Relaxed structures: amorphous SiO2/HfO2 with an oxide layer of 75% Ac and 25% Ta

Each slab has the added oxide between SiO2 below and HfO2 above. Learned potentials melted, quenched and relaxed it. DFT then relaxed only its middle, for up to 12 steps.

A slab (Ac6Hf24O110Si24Ta2), relaxed in r2SCAN:
166
Lattice="10.5 0 0 0 10.5 0 0 0 30" pbc="T T F"
O 0.84 8.941 5.312
O 9.098 7.178 5.554
O 5.346 7.885 5.631
O 3.725 9.862 5.575
O 8.989 4.465 5.817
O 6.382 10.398 5.766
O 1.665 0.791 5.879
O 8.192 1.866 5.972
O 2.261 3.598 6.043
O 4.191 5.452 6.008
O 6.791 5.821 6.032
Si 2.143 9.735 6.016
Si 9.937 8.491 6.091
Si 5.168 9.394 6.199
O 8.937 9.77 6.181
Si 8.383 5.905 6.301
Si 5.375 6.476 6.43
Si 7.77 0.373 6.48
Si 1.586 2.216 6.641
Si 9.028 3.075 6.668
O 0.037 2.566 6.847
Si 2.922 4.879 6.835
O 1.899 6.135 7.074
O 2.336 8.826 7.377
O 10.449 7.977 7.546
O 5.347 9.317 7.827
O 8.534 5.994 7.926
Si 1.474 7.513 7.854
O 2.355 1.893 8.027
O 5.153 6.781 8.027
O 7.542 0.557 8.075
O 8.458 3.424 8.166
O 3.437 4.273 8.266
Si 5.214 8.133 8.942
Si 8.52 4.809 9.037
Si 2.932 2.97 9.081
O 1.685 7.188 9.409
O 6.821 8.616 9.499
Si 7.504 10.125 9.484
O 1.685 3.616 9.936
O 7.122 4.83 9.882
O 4.005 2.234 9.997
O 9.79 4.764 9.994
O 4.2 8.254 10.117
O 9.029 10.13 10.15
O 6.682 0.479 10.62
Si 0.595 4.38 10.84
Si 1.371 7.328 10.984
O 0.279 8.502 11.131
Si 6.35 4.873 11.302
O 5.534 6.263 11.434
Si 10.086 9.94 11.37
O 1.017 5.806 11.497
O 0.669 0.693 11.553
Si 4.22 2.484 11.59
O 5.205 3.764 11.632
O 2.556 7.739 11.983
Si 6.101 0.231 12.094
O 0.298 3.342 12.082
Ta 4.466 7.673 12.073
O 2.726 2.527 12.219
O 4.893 1.244 12.33
O 7.537 4.799 12.379
O 5.493 9.258 12.38
Si 1.195 1.975 12.467
O 9.435 9.765 12.854
O 7.129 0.433 13.342
O 4.375 7.389 13.857
O 1.039 1.777 14.045
Si 7.825 4.833 13.959
Si 8.321 10.029 14.027
O 9.005 5.857 14.384
O 8.358 3.4 14.472
O 6.475 5.333 14.746
O 7.734 8.68 14.66
O 5.082 2.962 14.849
Ac 0.27 4.168 14.844
O 9.031 0.368 15.195
Ac 5.184 9.174 15.298
Ac 0.907 9.758 15.26
O 3.147 10.385 15.308
Si 5.363 4.387 15.495
O 1.355 6.393 15.485
O 3.958 5.19 15.656
Ac 3.365 1.968 16.37
Ac 7.781 2.111 16.422
Ac 8.41 7.071 16.467
Ta 2.593 5.943 16.74
O 5.636 0.789 16.897
O 1.797 4.106 16.889
O 6.246 7.785 16.925
O 0.923 0.838 16.968
O 5.991 4.103 16.977
O 9.628 4.064 17.08
O 3.49 7.618 17.086
O 10.456 8.3 17.099
Hf 5.046 7.391 18.416
O 3.984 5.512 18.482
Hf 0.414 3.949 18.588
O 1.383 6.029 18.598
O 7.439 9.973 18.554
O 4.446 2.401 18.713
O 1.855 2.435 18.826
O 7.015 2.508 18.83
O 1.998 9.456 18.817
Hf 5.776 0.635 18.912
Hf 0.77 0.675 18.914
O 6.603 5.95 18.888
O 4.768 9.371 18.866
Hf 5.564 4.118 19.013
Hf 0.521 7.987 18.966
O 9.795 2.077 19.163
O 9.126 7.354 19.375
O 10.066 9.722 19.765
O 9.335 4.481 19.923
Hf 8.173 9.361 20.224
Hf 8.285 2.637 20.337
Hf 2.85 5.821 20.305
Hf 7.989 5.993 20.321
O 4.1 7.47 20.32
Hf 3.155 2.412 20.376
Hf 3.289 9.405 20.358
O 4.346 0.683 20.536
O 4.207 4.2 20.591
O 1.616 4.188 20.734
O 1.786 0.719 20.794
O 7.246 0.729 20.769
O 6.909 4.176 20.784
O 1.601 7.62 20.783
O 7.016 7.771 20.833
O 8.135 2.456 22.443
O 8.138 5.942 22.443
O 2.888 5.951 22.45
O 8.133 9.444 22.442
O 2.886 2.445 22.451
O 2.885 9.447 22.451
O 0.361 2.449 22.637
O 5.609 2.449 22.637
O 5.612 5.948 22.635
O 0.364 5.95 22.642
O 0.358 9.449 22.637
O 5.607 9.449 22.638
Hf 1.478 0.699 22.933
Hf 6.724 0.699 22.926
Hf 1.481 4.199 22.933
Hf 6.732 4.199 22.928
Hf 1.48 7.7 22.935
Hf 6.727 7.699 22.925
Hf 4.146 2.447 24.033
Hf 9.393 2.448 24.027
Hf 4.149 5.947 24.031
Hf 9.393 5.946 24.029
Hf 4.143 9.447 24.034
Hf 9.391 9.447 24.026
O 2.852 0.697 24.405
O 8.101 0.7 24.391
O 2.857 4.2 24.403
O 8.104 4.201 24.404
O 2.855 7.7 24.407
O 8.103 7.696 24.395
O 0.041 0.698 24.455
O 5.295 0.699 24.458
O 0.046 4.197 24.457
O 5.299 4.198 24.456
O 0.043 7.7 24.458
O 5.297 7.697 24.454

A slab (Ac6Hf24O110Si24Ta2), relaxed in r2SCAN:
166
Lattice="10.5 0 0 0 10.5 0 0 0 30" pbc="T T F"
O 9.739 0.756 5.23
O 1.187 9.284 5.359
O 8.251 6.157 5.641
O 9.006 8.667 5.557
O 8.738 3.546 5.656
Si 10.173 9.781 5.816
O 2.245 6.961 6.016
O 3.973 8.956 5.959
O 6.047 0.08 6.074
Si 9.345 2.083 6.14
O 5.645 2.652 6.166
O 3.972 4.904 6.165
O 6.487 8.022 6.228
Si 2.411 8.58 6.231
Si 8.047 7.609 6.354
Si 8.325 4.835 6.578
Si 5.438 9.182 6.634
O 3.032 2.526 6.684
O 0.265 2.458 6.806
Si 4.377 3.445 6.798
Si 6.451 1.424 6.878
Si 2.793 5.747 6.945
O 8.058 1.578 7
Si 1.647 2.975 7.439
O 1.712 4.614 7.416
O 6.914 4.845 7.425
O 10.213 9.863 7.437
O 9.506 5.06 7.691
O 2.159 9.079 7.767
O 8.411 7.379 7.963
O 3.34 6.514 8.257
O 5.422 9.258 8.277
O 5.941 1.275 8.411
O 4.755 3.789 8.358
O 0.404 7.352 8.36
Si 0.667 8.96 8.381
Si 9.608 6.411 8.589
Si 6.05 4.673 8.806
O 1.731 2.239 8.868
Si 5.576 0.009 9.252
O 5.638 6.142 9.383
Si 4.103 6.618 9.695
O 4.11 0.196 9.909
O 6.77 3.806 9.936
O 0.585 9.268 9.947
O 9.42 5.93 10.148
Si 1.27 2.438 10.428
O 4.087 8.11 10.435
O 6.693 10.341 10.425
O 0.129 3.621 10.502
O 3.506 5.618 10.807
O 0.438 1.101 10.908
Si 3.861 9.595 11.047
O 2.59 2.445 11.29
Si 9.711 4.729 11.265
Si 0.8 10.1 11.306
Si 6.736 3.643 11.545
O 2.421 9.799 11.743
Si 6.443 0.411 11.94
O 6.424 2.051 11.929
O 8.277 4.11 11.887
O 5.514 4.519 12.204
O 4.935 10.122 12.232
Si 3.997 5.274 12.355
O 0.053 5.277 12.545
O 0.13 9.639 12.661
O 2.876 4.376 13.067
O 4.188 6.704 13.12
O 7.375 10.308 13.07
Ac 3.034 1.816 13.484
O 0.451 2.551 13.507
Ac 6.149 8.053 13.87
Ac 1.934 8.034 14.021
Ta 0.891 4.313 14.069
Ac 9.512 0.658 14.333
O 8.23 6.955 14.278
O 5.039 2.498 14.78
O 4.018 9.248 14.88
O 1.669 5.939 14.981
O 10.228 8.736 15.135
O 2.215 3.323 15.264
O 10.191 4.522 15.486
Si 8.893 7.826 15.453
O 1.475 0.674 15.628
O 7.674 8.906 15.755
O 7.324 1.548 16.21
Ta 5.531 2.221 16.472
O 5.062 7.603 16.537
Si 4.382 9.15 16.467
O 1.45 7.737 16.726
O 9.544 0.113 16.794
Hf 0.635 5.893 16.778
O 9.267 6.908 16.8
Hf 1.924 2.363 16.931
O 5.477 10.348 16.914
Hf 0.907 9.665 17.013
O 5.822 3.866 17.336
Hf 7.662 10.306 17.288
O 3.781 1.938 17.387
O 3.126 9.475 17.427
O 1.166 4.09 17.873
Hf 5.406 6.068 17.89
O 1.342 0.928 18.257
O 7.199 5.653 18.625
O 7.688 8.604 18.573
O 3.861 5.215 18.88
O 0.216 6.245 18.899
O 0.164 9.39 18.904
Hf 8.761 6.801 18.997
O 7.476 0.721 19.076
O 5.141 7.464 19.267
Ac 3.904 0.085 19.507
O 9.805 2.726 19.692
O 5.032 2.31 19.945
Ac 7.351 3.344 19.891
Hf 0.502 4.378 19.918
Hf 0.425 1.098 19.995
O 1.939 2.657 20.248
O 2.383 7.836 20.201
Hf 7.62 9.586 20.335
Hf 3.743 3.648 20.379
Hf 3.862 6.648 20.478
Hf 0.579 8.471 20.538
O 9.171 5.114 20.589
O 9.075 7.895 20.628
O 9.334 0.05 20.911
O 5.306 5.053 20.931
O 2.231 5.209 20.899
O 5.78 10.094 20.898
O 1.796 10.336 20.879
O 0.368 3.787 22.508
O 3.893 3.788 22.511
O 7.381 3.785 22.514
O 0.383 9.038 22.506
O 3.902 9.039 22.504
O 7.393 9.037 22.509
O 0.383 1.065 22.699
O 3.888 1.067 22.697
O 7.386 1.067 22.706
O 0.385 6.313 22.706
O 3.89 6.314 22.707
O 7.386 6.316 22.712
Hf 2.135 5.207 22.991
Hf 5.638 5.202 23
Hf 9.132 5.201 22.997
Hf 2.137 10.456 22.984
Hf 5.639 10.452 22.988
Hf 9.134 10.451 22.99
Hf 0.38 2.539 24.091
Hf 3.885 2.538 24.092
Hf 7.383 2.538 24.099
Hf 0.389 7.79 24.092
Hf 3.893 7.792 24.092
Hf 7.391 7.792 24.099
O 2.134 1.397 24.509
O 5.63 1.392 24.515
O 9.135 1.392 24.517
O 2.127 3.837 24.458
O 5.632 3.835 24.477
O 9.126 3.835 24.475
O 5.638 6.647 24.523
O 9.142 6.645 24.521
O 2.139 6.651 24.515
O 2.144 9.09 24.455
O 5.643 9.089 24.467
O 9.139 9.088 24.469

A slab (Ac6Hf24O110Si24Ta2), relaxed in r2SCAN:
166
Lattice="10.5 0 0 0 10.5 0 0 0 30" pbc="T T F"
O 8.508 2.124 5.439
O 8 7.351 5.45
O 0.157 7.94 5.407
O 2.84 7.321 5.489
O 0.565 1.267 5.593
O 2.162 9.77 5.603
O 5.884 2.443 5.678
O 5.411 6.386 5.654
O 3.276 1.653 5.81
O 7.429 4.682 5.807
O 9.048 9.944 5.805
Si 1.643 8.293 5.986
Si 9.534 1 6.072
Si 7.337 3.072 6.112
Si 6.974 6.236 6.125
Si 9.2 8.319 6.056
Si 1.981 0.748 6.219
Si 3.934 6.487 6.348
Si 4.66 1.943 6.628
O 3.195 5.057 6.573
O 4.979 0.571 7.444
O 1.437 8.235 7.583
O 9.583 1.3 7.675
O 7.467 2.858 7.721
O 4.41 3.12 7.717
O 7.012 6.582 7.727
O 9.196 7.953 7.659
O 4.149 7.168 7.79
O 1.915 0.639 7.864
Si 3.121 4.091 7.861
O 1.792 3.168 7.993
O 7.395 0.229 8.29
Si 8.22 1.629 8.479
Si 5.835 0.018 8.697
Si 8.152 7.243 8.687
Si 1.863 1.843 8.956
O 5.57 8.959 8.952
O 8.883 5.82 9.136
O 2.899 4.957 9.216
Si 4.45 7.835 9.189
Si 1.557 8.316 9.184
O 1.067 6.828 9.544
O 3.092 8.563 9.673
O 3.21 2.014 9.881
O 0.682 1.771 10.038
O 8.499 1.933 9.998
O 5.708 0.819 10.116
O 7.856 7.977 10.11
O 0.672 9.329 10.07
Si 1.684 5.514 10.174
O 4.879 6.642 10.19
O 0.384 4.572 10.435
Si 9.399 5.281 10.552
O 8.324 4.234 11.205
Si 3.535 2.664 11.333
Si 8.39 2.639 11.424
O 4.332 4.103 11.354
Si 4.18 5.777 11.369
O 2.54 5.859 11.497
O 9.551 6.541 11.533
Si 8.504 7.787 11.644
Si 5.859 0.908 11.75
Si 0.725 1.859 11.66
Si 0.503 9.351 11.719
O 9.379 9.123 11.985
O 2.059 2.755 12.094
O 0.855 0.375 12.238
O 4.493 1.712 12.21
O 7.12 1.953 12.169
O 9.792 2.394 12.24
O 5.974 10.037 12.512
O 1.407 8.414 12.595
O 4.744 6.335 12.732
O 7.517 7.345 12.84
Ac 5.374 8.347 14.12
Ac 3.888 4.707 14.308
O 9.978 6.555 14.515
Ta 8.148 6.569 14.746
O 6.336 5.495 14.759
Ac 1.175 8.356 15.021
O 3.198 6.716 15.132
Ac 8.363 1.008 15.412
O 7.671 8.194 15.356
O 6.074 0.033 15.572
O 3.732 9.232 16.127
O 10.384 10.252 16.072
O 10.04 2.405 16.279
O 8.36 5.468 16.332
O 3.742 1.606 16.522
O 4.387 4.319 16.516
O 7.096 2.817 16.65
Hf 6.415 4.764 16.714
Ta 4.8 0.103 16.866
Ac 0.067 4.625 17.041
O 0.975 7.209 17.147
O 6.126 6.709 17.376
Hf 0.218 1.006 17.631
Ac 3.563 7.045 17.666
O 1.662 2.374 17.902
O 8.607 0.866 18.114
Hf 3.567 2.866 18.141
O 5.427 1.368 18.407
O 2.478 4.734 18.376
O 5.369 9.371 18.414
O 1.479 9.748 18.439
O 8.82 3.727 18.628
O 5.713 4 18.63
Hf 7.262 2.415 18.727
O 8.816 8.631 18.836
Hf 0.358 7.943 18.912
Hf 6.804 7.792 18.985
O 10.285 5.993 19.258
O 5.026 6.896 19.726
O 0.044 0.976 19.806
O 3.417 1.369 19.795
O 2.033 7.114 19.774
O 7.469 6.212 19.978
Hf 8.836 10.32 20.087
Hf 1.92 0.076 20.245
Hf 5.264 0.08 20.162
Hf 1.84 5.208 20.231
O 7.183 1.076 20.285
Hf 8.946 4.843 20.256
Hf 5.557 5.124 20.309
O 6.935 9.112 20.636
O 7.178 3.765 20.734
O 3.675 4.246 20.663
O 0.149 9.101 20.723
O 3.635 9.447 20.723
O 0.26 3.997 20.776
O 1.903 5.141 22.368
O 5.4 5.148 22.365
O 8.902 5.142 22.363
O 1.904 10.39 22.367
O 5.401 10.397 22.363
O 8.898 10.393 22.364
O 1.901 2.612 22.559
O 5.401 2.62 22.557
O 8.902 2.615 22.559
O 1.901 7.862 22.561
O 5.401 7.87 22.564
O 8.901 7.865 22.554
Hf 0.152 3.729 22.849
Hf 3.65 3.733 22.849
Hf 7.152 3.734 22.846
Hf 0.152 8.979 22.846
Hf 7.152 8.984 22.847
Hf 3.65 8.982 22.851
Hf 5.401 1.147 23.947
Hf 8.9 1.144 23.949
Hf 8.9 6.395 23.946
Hf 1.9 1.143 23.951
Hf 1.9 6.393 23.952
Hf 5.4 6.396 23.952
O 0.151 5.099 24.32
O 3.652 5.101 24.323
O 7.151 5.101 24.32
O 0.149 10.349 24.317
O 3.652 10.351 24.324
O 7.151 10.351 24.322
O 0.151 2.291 24.378
O 3.65 2.292 24.375
O 7.15 2.294 24.372
O 0.148 7.542 24.375
O 3.649 7.542 24.379
O 7.154 7.544 24.374

A slab (Ac6Hf24O110Si24Ta2), relaxed in r2SCAN:
166
Lattice="10.5 0 0 0 10.5 0 0 0 30" pbc="T T F"
O 2.934 7.616 5.172
O 2.021 5.082 5.326
O 2.283 10.496 5.54
O 10.009 3.853 5.691
O 4.697 5.555 5.73
O 1.854 2.555 5.946
O 7.084 4.106 5.947
Si 3.159 6.142 5.856
Si 1.091 3.98 6.124
Si 2.674 8.983 6.054
O 6.705 0.15 6.304
Si 2.622 1.268 6.524
O 4.266 1.364 6.512
Si 8.585 3.684 6.537
O 9.384 10.019 6.501
Si 6.032 5.204 6.62
O 4.204 9.258 6.631
Si 5.177 0.056 6.911
O 8.49 2.088 6.881
O 6.965 6.523 6.874
O 1.292 8.655 6.886
Si 8.154 0.487 7.032
O 9.471 7.399 7.104
Si 10.236 8.835 7.297
O 2.877 6.383 7.443
O 1.141 4.42 7.69
O 8.774 4.814 7.718
Si 8.352 6.4 7.736
O 2.164 1.002 8.084
O 5.543 4.683 8.094
Si 2.068 5.465 8.507
O 5.476 10.496 8.474
O 8.065 0.122 8.61
O 10.206 9.215 8.877
O 3.156 4.585 9.321
O 8.036 6.557 9.284
O 2.618 9.233 9.383
Si 4.771 4.748 9.518
O 1.493 6.662 9.479
Si 6.678 10.424 9.543
Si 2.198 0.31 9.556
O 0.724 0.483 10.196
O 6.748 1.401 10.271
O 5.136 6.088 10.334
Si 2.104 7.97 10.302
O 5.219 3.473 10.376
O 3.22 1.121 10.537
Ac 9.293 2.091 10.499
Si 10.164 9.411 10.52
O 6.59 9.275 10.581
Si 8.695 6.552 10.761
O 9.828 5.364 10.928
O 9.232 8.049 10.895
Si 6.072 2.467 11.285
O 3.247 7.52 11.31
O 1.006 8.703 11.259
O 9.213 10.409 11.414
Si 4.541 6.687 11.756
O 7.338 3.132 11.995
O 7.695 6.313 11.964
Si 3.404 1.572 12.088
O 10.449 3.161 12.146
Si 10.465 4.734 12.309
O 5.039 1.789 12.358
O 1.478 5.314 12.417
O 2.775 3.015 12.494
O 4.119 5.266 12.565
O 5.51 7.4 12.766
Ac 7.53 8.847 12.772
Si 2.742 4.534 13.069
O 2.991 0.486 13.183
Ac 6.712 4.931 13.635
O 9.828 7.827 13.611
O 9.64 5.147 13.685
Ac 1.199 9.353 13.997
O 2.744 7.584 14.297
Si 9.548 6.581 14.544
O 9.355 10.412 14.534
O 6.659 0.171 14.59
O 2.674 4.591 14.687
O 7.972 6.63 15.02
Ac 4.516 0.975 15.181
Ta 8.231 1.085 15.301
O 6.542 2.631 15.372
O 5.407 6.074 15.429
O 9.344 2.571 15.467
Hf 3.422 6.441 15.651
O 0.035 6.433 15.812
O 2.158 0.668 15.992
Ac 0.54 4.054 16.466
O 0.715 9.05 16.554
Hf 6.88 6.47 16.856
O 7.886 4.677 17.033
O 7.929 0.554 17.148
O 3.068 7.797 17.061
O 4.551 2.324 17.217
Si 1.355 10.401 17.173
Hf 6.355 3.285 17.289
O 2.643 5.255 17.29
O 5.718 8.028 17.416
O 8.315 8.161 17.363
Hf 10.206 7.621 17.644
O 5.353 4.957 17.718
O 5.001 10.401 18.016
O 0.199 0.598 18.091
Hf 6.91 9.515 18.158
O 10.185 5.756 18.278
O 2.456 10.165 18.45
O 2.35 3.015 18.566
O 10.107 3.116 18.616
Hf 3.978 8.529 18.558
O 7.559 2.739 18.804
Ta 3.638 4.73 18.788
Hf 3.82 1.494 18.937
Hf 9.029 1.335 18.953
O 7.39 6.318 18.977
Hf 8.706 4.64 19.146
O 0.183 8.539 19.345
O 4.245 6.529 19.358
O 4.827 3.274 19.624
O 7.707 10.44 19.801
O 5.899 8.716 19.853
Hf 1.023 3.199 20.248
Hf 1.295 9.845 20.255
O 2.587 4.641 20.448
Hf 6.059 6.712 20.383
O 3.023 8.646 20.433
O 2.209 1.337 20.518
O 4.739 0.939 20.67
O 9.956 1.417 20.724
O 7.496 4.392 20.792
O 10.027 4.529 20.766
Hf 5.948 3.306 21.43
Hf 6.037 10.119 21.488
O 5.096 5.316 21.595
O 6.948 1.64 21.908
O 7.534 6.686 21.852
O 5.511 8.022 22.148
O 1.984 9.831 22.146
O 1.62 3.187 22.272
O 1.838 6.446 22.286
O 9.995 9.806 22.27
Hf 3.196 1.194 22.409
Hf 8.835 4.874 22.526
O 9.881 6.665 22.524
Hf 8.802 1.052 22.561
O 4.244 3.013 22.561
Hf 3.138 4.807 22.586
Hf 3.427 8.231 22.595
O 9.49 2.97 22.765
O 4.423 10.155 22.833
Hf 8.497 8.174 22.931
O 7.494 9.968 22.929
O 6.926 4.387 23.306
Hf 6.052 6.251 23.385
O 4.057 6.398 23.646
Hf 0.803 9.904 23.859
Hf 0.627 3.019 23.966
Hf 0.741 6.557 23.985
O 2.015 1.236 24.071
O 2.096 8.283 24.225
O 10.011 1.054 24.253
O 2.007 4.662 24.294
O 10.031 4.845 24.306
O 7.327 7.378 24.336
O 10.069 8.315 24.41

A slab (Ac6Hf24O110Si24Ta2), relaxed in r2SCAN:
166
Lattice="10.5 0 0 0 10.5 0 0 0 30" pbc="T T F"
O 0.076 7.246 5.311
O 2.615 6.814 5.487
O 7.717 6.801 5.84
O 3.907 4.44 5.891
O 5.443 2.107 5.977
O 6.523 4.466 6.028
O 1.752 9.341 5.952
O 3.986 0.092 6.137
O 5.176 6.732 6.129
Si 1.427 7.761 6.062
Si 9.23 7.217 6.24
Si 3.738 6.014 6.319
O 6.92 10.473 6.323
O 9.103 8.836 6.426
Si 5.208 3.607 6.454
Si 6.545 5.991 6.596
Si 5.449 0.635 6.657
Si 2.524 10.424 6.884
O 1.488 1.186 7.11
Si 8.323 10.082 7.093
O 9.348 0.839 7.295
O 10.342 3.313 7.324
O 9.539 5.99 7.284
O 1.266 7.563 7.679
Si 0.108 1.765 7.805
O 3.376 6.123 7.904
O 5.057 3.62 8.071
Si 10.142 4.735 8.105
O 6.45 5.825 8.247
O 5.37 0.556 8.276
O 2.964 9.984 8.403
O 7.96 9.428 8.52
O 1.083 5.178 8.715
Si 2.001 6.512 8.675
Si 5.653 4.68 9.134
Si 4.172 0.146 9.282
O 0.061 1.75 9.429
O 9.264 4.391 9.412
O 6.801 3.853 9.909
Si 8.62 9.146 9.966
O 10.109 9.797 10.03
O 2.285 7.126 10.138
O 5.065 9.659 10.227
O 3.548 1.214 10.315
O 4.603 5.076 10.257
O 8.76 7.606 10.471
Si 8.214 4.133 10.574
Si 10.472 0.744 10.701
O 7.592 9.745 11.053
O 2.693 9.421 11.367
Si 6.093 10.193 11.353
O 1.303 1.06 11.539
O 8.327 2.859 11.55
Si 2.784 0.51 11.579
O 6.104 1.291 11.565
O 8.269 5.353 11.639
O 6.371 7.173 11.584
Si 2.429 7.838 11.592
Si 7.978 6.917 11.713
O 9.462 0.787 11.932
O 3.869 7.299 12.322
Si 7.084 2.253 12.422
Ac 4.199 4.591 12.511
O 1.241 7.542 12.581
Si 5.359 7.853 12.665
O 5.56 9.451 12.701
O 1.999 4.049 12.86
O 3.473 0.952 12.958
O 6.302 3.456 13.137
O 8.37 7.356 13.258
Si 9.399 1.022 13.532
O 7.772 1.406 13.669
O 10.025 2.443 14.056
O 5.864 7.307 14.106
O 9.925 10.279 14.33
Hf 1.243 3.458 14.472
Si 7.419 7.339 14.644
Ac 0.313 8.158 14.646
Ta 3.161 0.595 14.825
O 2.501 9.402 14.832
O 3.648 2.93 14.855
O 10.441 5.023 14.915
Ac 7.977 3.735 15.136
O 1.635 1.492 15.465
O 4.154 5.538 15.623
O 7.626 6.054 15.612
O 7.991 8.508 15.577
O 4.659 0.465 15.906
O 1.864 4.076 16.403
Ta 4.001 3.813 16.465
O 5.863 3.144 16.689
O 1.79 6.901 16.811
Hf 0.222 5.351 16.881
O 9.297 3.759 17.149
Hf 3.968 6.92 17.11
O 5.775 7.651 17.143
O 9.88 7.196 17.296
Hf 7.703 7.638 17.458
Hf 5.504 1.19 17.587
O 7.192 0.255 17.818
Ac 0.816 2.114 17.78
O 3.587 2.551 17.892
O 4.114 5.314 18.272
O 3.191 8.439 18.297
Hf 1.181 7.947 18.528
O 0.64 9.854 18.627
O 0.656 4.598 18.711
O 4.35 0.213 18.89
O 7.776 6.238 19.049
O 7.802 8.713 19.159
Ac 7.851 3.782 19.424
O 6.323 1.894 19.549
O 9.267 1.388 19.715
Hf 7.56 0.201 19.83
O 1.535 1.794 19.977
O 2.224 6.812 19.972
O 10.241 7.227 20.016
Hf 4.106 9.129 20.044
O 5.08 7.393 20.207
Hf 4.125 5.733 20.326
Hf 0.445 0.24 20.446
Ac 3.929 2.176 20.453
Hf 0.761 5.431 20.469
Hf 8.367 7.417 20.552
O 5.569 4.405 20.828
O 2.349 9.754 20.92
O 5.893 9.888 20.91
O 2.507 4.426 20.963
O 9.401 4.723 20.975
O 9.214 9.564 20.985
O 0.609 0.636 22.583
O 4.099 0.636 22.582
O 7.605 0.631 22.58
O 0.612 5.883 22.564
O 4.095 5.884 22.565
O 7.605 5.878 22.561
O 7.607 3.349 22.766
O 0.607 3.354 22.775
O 4.107 3.355 22.776
O 0.61 8.608 22.765
O 4.105 8.608 22.765
O 7.607 8.604 22.759
Hf 5.858 4.466 23.049
Hf 9.357 4.465 23.049
Hf 2.357 4.471 23.054
Hf 2.357 9.727 23.063
Hf 5.857 9.722 23.058
Hf 9.358 9.721 23.058
Hf 7.607 7.13 24.145
Hf 0.607 1.884 24.17
Hf 4.107 1.885 24.169
Hf 7.607 1.882 24.166
Hf 0.609 7.131 24.15
Hf 4.105 7.133 24.151
O 2.356 0.589 24.545
O 5.857 0.586 24.535
O 9.357 0.584 24.538
O 2.356 5.839 24.529
O 5.855 5.837 24.516
O 9.358 5.834 24.517
O 2.357 3.034 24.588
O 5.86 3.031 24.588
O 9.353 3.029 24.587
O 2.357 8.281 24.582
O 5.859 8.277 24.577
O 9.356 8.274 24.575
